Relaxed structures from a DFT study of these cases:
- S in place of one Si atom in the top plane of the Si-terminated CoSi2(111) surface
- S in place of one Si atom 1.5 Å below the Si-terminated CoSi2(111) surface
- S in place of one Si atom 4.5 Å below the Si-terminated CoSi2(111) surface
- S in place of one Si atom 6.1 Å below the Si-terminated CoSi2(111) surface

They can include metastable forms, forms that only their symmetry keeps from distorting, and reference structures, such as a clean host or a free molecule. Many lattices were held, and may come from another functional. Learned potentials proposed many of the starting structures, and made any amorphous part.

A slab (16 Co, 1 S and 31 Si atoms), relaxed in rev-vdW-DF2 with the first 12 atoms held:
48
Lattice="7.5604 0 0 -3.7802 6.5475 0 0 0 24.3" pbc="T T F"
Si 0 2.183 5.5
Si 3.78 2.183 5.5
Si -1.89 5.456 5.5
Si 1.89 5.456 5.5
Co 1.89 1.091 6.272
Co 5.67 1.091 6.272
Co 0 4.365 6.272
Co 3.78 4.365 6.272
Si 0 0 7.043
Si 3.78 0 7.043
Si -1.89 3.274 7.043
Si 1.89 3.274 7.043
Si 1.892 1.09 8.561
Si 5.669 1.09 8.561
Si 0 4.367 8.561
Si 3.78 4.365 8.566
Co 0 0.001 9.368
Co 3.78 0 9.352
Co -1.888 3.273 9.368
Co 1.889 3.273 9.368
Si 3.781 2.175 10.136
Si -1.883 5.46 10.136
Si 1.884 5.46 10.136
Si 0 2.182 10.153
Si 0 0.008 11.677
Si 3.781 -0.001 11.657
Si -1.882 3.269 11.677
Si 1.883 3.269 11.677
Co 3.781 2.183 12.449
Co -1.891 5.455 12.449
Co 1.891 5.455 12.449
Co 0 2.182 12.477
Si 1.89 1.091 13.235
Si 5.671 1.091 13.235
Si 0 4.364 13.235
Si 3.781 4.364 13.216
Si 3.78 2.231 14.722
Si -1.933 5.431 14.722
Si 1.933 5.431 14.722
Si 0 2.182 14.791
Co 1.953 1.054 15.554
Co 5.607 1.054 15.555
Co 0 4.438 15.555
Co 3.781 4.364 15.569
Si 0 0.021 16.189
Si -1.871 3.262 16.189
Si 1.871 3.262 16.189
S 3.78 0 16.299

A slab (16 Co, 1 S and 31 Si atoms), relaxed in rev-vdW-DF2 with the first 12 atoms held:
48
Lattice="7.5604 0 0 -3.7802 6.5475 0 0 0 24.3" pbc="T T F"
Si 0 2.183 5.5
Si 3.78 2.183 5.5
Si -1.89 5.456 5.5
Si 1.89 5.456 5.5
Co 1.89 1.091 6.272
Co 5.67 1.091 6.272
Co 0 4.365 6.272
Co 3.78 4.365 6.272
Si 0 0 7.043
Si 3.78 0 7.043
Si -1.89 3.274 7.043
Si 1.89 3.274 7.043
Si 1.89 1.084 8.559
Si 5.67 1.091 8.57
Si -0.006 4.368 8.559
Si 3.787 4.368 8.559
Co 1.89 3.274 9.341
Co -1.89 3.287 9.375
Co -3.769 6.541 9.375
Co -0.011 6.541 9.375
Si 0 2.182 10.114
Si 3.78 2.182 10.114
Si 1.89 5.455 10.114
Si -1.89 5.456 10.206
Si 1.89 3.273 11.641
Si -1.89 3.288 11.683
Si -3.767 6.539 11.682
Si -0.013 6.539 11.682
Co -0.001 2.181 12.418
Co 3.781 2.181 12.418
Co 1.89 5.457 12.418
Co -1.89 5.456 12.564
Si 5.67 1.09 13.202
Si 1.89 1.156 13.187
Si 0.056 4.331 13.187
Si 3.723 4.331 13.187
Si -0.006 2.178 14.74
Si 3.785 2.178 14.74
Si 1.89 5.462 14.74
S -1.891 5.456 14.786
Co 1.89 1.043 15.512
Co 5.67 1.09 15.514
Co -0.042 4.388 15.512
Co 3.821 4.388 15.512
Si 1.889 3.273 16.13
Si 3.845 0.037 16.294
Si 7.494 0.037 16.294
Si 5.67 3.198 16.293

A slab (16 Co, 1 S and 31 Si atoms), relaxed in rev-vdW-DF2 with the first 12 atoms held:
48
Lattice="7.5604 0 0 -3.7802 6.5475 0 0 0 24.3" pbc="T T F"
Si 0 2.183 5.5
Si 3.78 2.183 5.5
Si -1.89 5.456 5.5
Si 1.89 5.456 5.5
Co 1.89 1.091 6.272
Co 5.67 1.091 6.272
Co 0 4.365 6.272
Co 3.78 4.365 6.272
Si 0 0 7.043
Si 3.78 0 7.043
Si -1.89 3.274 7.043
Si 1.89 3.274 7.043
Si 0 4.365 8.546
Si 1.882 1.087 8.564
Si 5.678 1.087 8.564
Si 3.78 4.373 8.564
Co 3.78 0.01 9.35
Co 0 0 9.429
Co 1.898 3.269 9.35
Co 5.662 3.269 9.35
Si 0 2.247 10.075
Si 3.78 2.182 10.136
Si -1.834 5.424 10.075
Si 1.834 5.424 10.075
Si 3.78 0.008 11.672
Si 1.898 3.268 11.673
Si 5.663 3.268 11.673
S -3.78 6.546 11.656
Co 0 2.118 12.399
Co -1.944 5.486 12.399
Co 1.944 5.486 12.399
Co 3.78 2.182 12.457
Si 0 4.364 13.171
Si 1.94 1.119 13.305
Si 5.621 1.119 13.304
Si 3.78 4.307 13.305
Si 0 2.165 14.75
Si 3.78 2.181 14.81
Si -1.904 5.464 14.751
Si 1.905 5.464 14.75
Co 0 4.364 15.457
Co 1.889 1.09 15.578
Co 5.671 1.09 15.578
Co 3.78 4.365 15.578
Si -1.865 3.287 16.226
Si 1.865 3.288 16.227
Si 0 6.517 16.227
Si -3.78 6.547 16.274

A slab (16 Co, 1 S and 31 Si atoms), relaxed in rev-vdW-DF2 with the first 12 atoms held:
48
Lattice="7.5604 0 0 -3.7802 6.5475 0 0 0 24.3" pbc="T T F"
Si 0 2.183 5.5
Si 3.78 2.183 5.5
Si -1.89 5.456 5.5
Si 1.89 5.456 5.5
Co 1.89 1.091 6.272
Co 5.67 1.091 6.272
Co 0 4.365 6.272
Co 3.78 4.365 6.272
Si 0 0 7.043
Si 3.78 0 7.043
Si -1.89 3.274 7.043
Si 1.89 3.274 7.043
Si 5.67 1.154 8.526
Si -0.054 4.334 8.526
Si 3.834 4.334 8.526
Si 1.89 1.091 8.594
Co -1.89 3.274 9.394
Co 1.89 3.321 9.397
Co 0.041 6.524 9.397
Co 3.738 6.524 9.397
Si -0.001 2.183 10.145
Si 3.78 2.183 10.145
Si -1.891 5.456 10.145
S 1.89 5.456 10.113
Si 0.06 0.035 11.73
Si 3.717 0.035 11.73
Si 1.889 3.202 11.73
Si 5.669 3.273 11.703
Co 1.888 5.456 12.335
Co -0.003 2.183 12.47
Co 3.78 2.183 12.471
Co -1.892 5.454 12.47
Si 5.669 1.079 13.222
Si 0.008 4.37 13.222
Si 3.769 4.37 13.222
Si 1.889 1.09 13.281
Si 1.889 5.455 14.705
Si 0 2.181 14.784
Si 3.775 2.18 14.785
Si -1.892 5.458 14.784
Co 5.668 1.079 15.516
Co 0.008 4.37 15.516
Co 3.768 4.37 15.516
Co 1.888 1.091 15.573
Si 1.888 3.282 16.23
Si 5.668 3.273 16.209
Si 0.005 6.542 16.23
Si 3.77 6.542 16.23
